Relaxed surfaces of ZnAs4Ga2In2Te (R3m)

Miller indices refer to the conventional cell with roughly a = 4.2 Å, c = 50.8 Å. A slab's termination, or an adsorbate's site, needn't be the most stable one. Unless it was free, the lattice is the bulk crystal's, which may come from another functional.

A (11-20) slab (20 As, 10 Ga, 10 In, 5 Te and 5 Zn atoms), relaxed in r2SCAN+rVV10:
50
Lattice="7.2257 0 0 2.4086 17.1551 0 0 0 22.6835" pbc="T T F"
As 4.919 5.57 6.819
As 7.354 12.312 6.784
Te 4.814 16.096 6.828
As 7.242 2.48 7.122
As 2.438 9.223 7.123
In 5.119 13.405 7.486
Zn 0.212 0.166 7.585
In 2.691 6.644 7.575
Ga 7.472 10.074 7.746
Ga 5.051 3.322 7.754
In 5.909 6.413 9.135
In 8.308 13.173 9.105
Zn 5.877 17.023 9.094
As 3.542 12.321 9.218
Te 8.308 15.993 9.205
As 3.475 2.284 9.308
Ga 1.073 3.036 9.271
As 1.115 5.5 9.256
As 5.904 9.078 9.325
Ga 3.512 9.849 9.252
As 7.123 2.293 11.342
Ga 4.72 3.034 11.342
As 4.76 5.521 11.342
In 2.327 6.485 11.342
As 2.348 9.149 11.342
Ga 7.156 9.844 11.342
As 7.183 12.321 11.342
In 4.735 13.252 11.342
Te 4.738 16.068 11.342
Zn 9.498 17.028 11.342
As 3.475 2.284 13.375
Ga 1.073 3.036 13.412
As 1.115 5.5 13.428
As 5.904 9.078 13.358
Ga 3.512 9.849 13.431
In 5.909 6.413 13.548
As 3.542 12.321 13.466
Te 8.308 15.993 13.479
In 8.308 13.173 13.579
Zn 5.877 17.023 13.59
Ga 5.051 3.322 14.929
Ga 7.472 10.074 14.937
Zn 0.212 0.166 15.099
In 2.691 6.644 15.109
In 5.119 13.405 15.197
As 7.242 2.48 15.562
As 2.438 9.223 15.56
As 4.919 5.57 15.864
As 7.354 12.312 15.9
Te 4.814 16.096 15.855

A (0 1 -1 20) slab (20 As, 10 Ga, 10 In, 5 Te and 5 Zn atoms), relaxed in r2SCAN+rVV10 with the first 10 atoms held:
50
Lattice="4.1718 0 0 0 29.5705 0 0 0 23.1233" pbc="T T F"
As 0 1.279 11.362
In 2.086 2.802 11.423
As 0 19.067 11.425
Ga 2.086 14.699 11.52
In 2.086 20.592 11.491
Ga 2.086 26.481 11.455
Te 0 7.372 11.613
As 0 13.291 11.62
As 0 25.073 11.554
Zn 2.086 8.956 11.761
As 0 7.185 6.864
As 0 24.88 6.92
Te 0 13.21 7.11
As 0 1.108 7.27
As 0 18.839 7.333
In 2.086 8.485 7.674
In 2.086 26.167 7.677
Ga 2.086 2.281 7.879
Zn 2.086 14.497 7.895
Ga 2.086 20.002 7.914
As 2.086 4.284 9.25
In 0 5.876 9.157
As 2.086 22.026 9.268
In 0 23.593 9.27
Ga 0 29.383 9.367
Zn 0 12.126 9.49
Ga 0 17.56 9.465
As 2.086 28.027 9.52
Te 2.086 10.46 9.574
As 2.086 16.198 9.562
As 2.086 22.255 13.534
As 2.086 27.834 13.517
In 0 29.369 13.537
As 2.086 10.475 13.612
As 2.086 16.133 13.575
Ga 0 23.614 13.609
Te 2.086 4.44 13.744
Ga 0 11.852 13.67
In 0 17.699 13.689
Zn 0 6.129 13.98
Ga 2.086 20.392 15.111
Ga 2.086 8.64 15.179
Zn 2.086 2.436 15.324
In 2.086 14.193 15.287
In 2.086 25.916 15.274
As 0 19.31 15.826
As 0 7.535 15.918
As 0 12.826 15.944
As 0 24.564 15.909
Te 0 1.132 16.055

A (11-23) slab (40 As, 20 Ga, 20 In, 10 Te and 10 Zn atoms), relaxed in r2SCAN+rVV10 with the first 40 atoms held:
100
Lattice="14.4514 0 0 -1.2043 17.2815 0 0 0 24.6931" pbc="T T F"
As 1.204 4.77 10.38
As 8.43 4.77 10.38
In 6.021 5.701 10.493
In 13.247 5.701 10.493
As 6.021 8.333 10.813
As 13.247 8.333 10.813
Ga 3.613 9.064 10.902
Ga 10.839 9.064 10.902
As 3.613 11.504 11.199
As 10.839 11.504 11.199
In 1.204 12.431 11.311
In 8.43 12.431 11.311
Te 1.204 15.216 11.65
Te 8.43 15.216 11.65
Zn 6.021 16.249 11.775
Zn 13.247 16.249 11.775
As 0 1.35 12.065
As 7.226 1.35 12.065
Ga 4.817 2.079 12.154
Ga 12.043 2.079 12.154
As 4.817 4.518 12.45
As 12.043 4.518 12.45
In 2.409 5.45 12.564
In 9.634 5.45 12.564
As 2.409 8.081 12.884
As 9.634 8.081 12.884
Ga 0 8.812 12.972
Ga 7.226 8.812 12.972
As 0 11.253 13.269
As 7.226 11.253 13.269
In 4.817 12.179 13.382
In 12.043 12.179 13.382
Te 4.817 14.965 13.721
Te 12.043 14.965 13.721
Zn 2.409 15.997 13.846
Zn 9.634 15.997 13.846
As 3.613 1.098 14.136
As 10.839 1.098 14.136
Ga 1.204 1.828 14.225
Ga 8.43 1.828 14.225
Te 8.469 15.588 7.224
Te 1.382 15.817 7.201
As 0.115 2 7.909
As 7.333 2.065 7.911
In 2.436 13.251 7.87
Zn 6.542 17.009 7.951
As 5.063 5.135 8.056
As 12.285 5.121 8.068
Zn -0.805 16.928 8.088
Ga 5.167 2.784 8.679
Ga 12.378 2.756 8.675
As 2.615 8.696 8.666
As 9.784 8.719 8.721
As 7.476 11.911 8.828
In 2.817 6.073 8.858
In 10.037 6.104 8.872
As 0.217 11.782 8.861
In 5.011 12.682 9.26
Ga 0.461 9.404 9.414
Ga 7.602 9.57 9.413
Zn 9.415 16.446 9.396
Te 4.885 15.524 9.514
Te 11.993 15.5 9.512
Zn 2.437 16.473 9.542
In 12.408 12.783 9.59
As 10.8 1.519 10.075
As 3.57 1.556 10.074
Ga 1.182 2.312 10.093
Ga 8.408 2.316 10.091
As 1.162 4.274 14.526
As 8.457 4.27 14.56
In 5.992 5.038 14.741
In 13.168 5.18 14.743
As 5.928 7.68 14.747
As 13.13 7.871 14.893
Ga 3.629 8.562 14.977
Ga 10.649 8.657 15.036
As 10.489 11.146 15.309
As 4.011 10.938 15.548
Zn -0.874 16.075 15.533
Zn 6.329 16.081 15.537
In 1.381 11.983 15.573
In 7.867 12.155 15.648
Ga 5.189 1.908 15.8
Ga 12.379 1.988 15.8
Te 1.349 14.769 16.033
Te 8.532 14.818 16.083
As 0.121 1.04 16.298
As 7.371 1.026 16.301
In 2.79 5.139 16.308
In 9.911 5.354 16.395
Ga 7.238 8.779 16.434
Ga 0.435 8.513 16.481
In 12.501 10.982 16.798
As 5.01 4.021 16.985
As 12.173 4.152 16.969
As 2.591 7.645 17.043
As 9.493 7.919 17.095
As 6.027 10.852 17.154
As 0.346 10.642 17.713

A (11-26) slab (24 As, 12 Ga, 12 In, 6 Te and 6 Zn atoms), relaxed in r2SCAN+rVV10 with the first 22 atoms held:
60
Lattice="7.2257 0 0 2.4086 17.6551 0 0 0 26.2976" pbc="T T F"
In 8.43 11.428 11.02
As 4.817 3.437 11.224
In 2.409 4.349 11.445
Te 8.43 14.155 11.683
Zn 6.021 15.165 11.929
As 2.409 6.924 12.072
Ga 7.226 7.64 12.246
As 6.021 17.497 12.496
Ga 1.204 0.557 12.67
As 7.226 10.029 12.827
In 4.817 10.935 13.047
As 1.204 2.944 13.25
In 6.021 3.856 13.472
Te 4.817 13.662 13.71
Zn 2.409 14.673 13.956
As 6.021 6.431 14.099
Ga 3.613 7.147 14.272
As 2.409 17.005 14.523
Ga 4.817 0.064 14.697
As 3.613 9.536 14.853
In 8.43 10.443 15.074
As 4.817 2.451 15.277
Te 8.619 15.285 7.224
As 4.524 3.291 7.278
In 2.791 5.211 7.854
As 2.56 7.851 7.965
Zn 6.595 16.408 8.092
As 3.663 1.17 8.503
As 7.631 11.059 8.462
Ga 7.598 8.631 8.792
As 1.016 3.922 9.2
In 5.785 4.726 9.225
In 5.344 11.957 9.25
Ga 1.405 1.579 9.278
Te 4.909 14.784 9.506
Zn 2.302 15.51 9.586
As 5.969 7.3 10.043
Ga 3.601 8.12 10.21
As 7.179 0.146 10.551
Ga 4.841 1.085 10.741
As 3.668 10.573 10.705
In 2.369 3.347 15.603
Te 8.416 13.182 15.767
As 2.375 5.974 16.048
Zn 5.902 13.953 16.103
Ga 7.223 6.876 16.264
As 5.809 16.439 16.326
Ga 3.451 17.53 16.724
As 7.272 9.2 17.03
In 6.419 3.28 17.168
In 4.714 9.823 17.274
As 1.41 2.059 17.697
Zn 2.786 13.976 17.668
Ga 7.679 16.373 17.708
Ga 3.967 6.627 17.838
Te 4.901 12.611 18.103
As 6.181 5.66 18.159
As 2.528 16.171 18.663
As 3.666 8.472 19.268
In 8.059 8.342 19.62
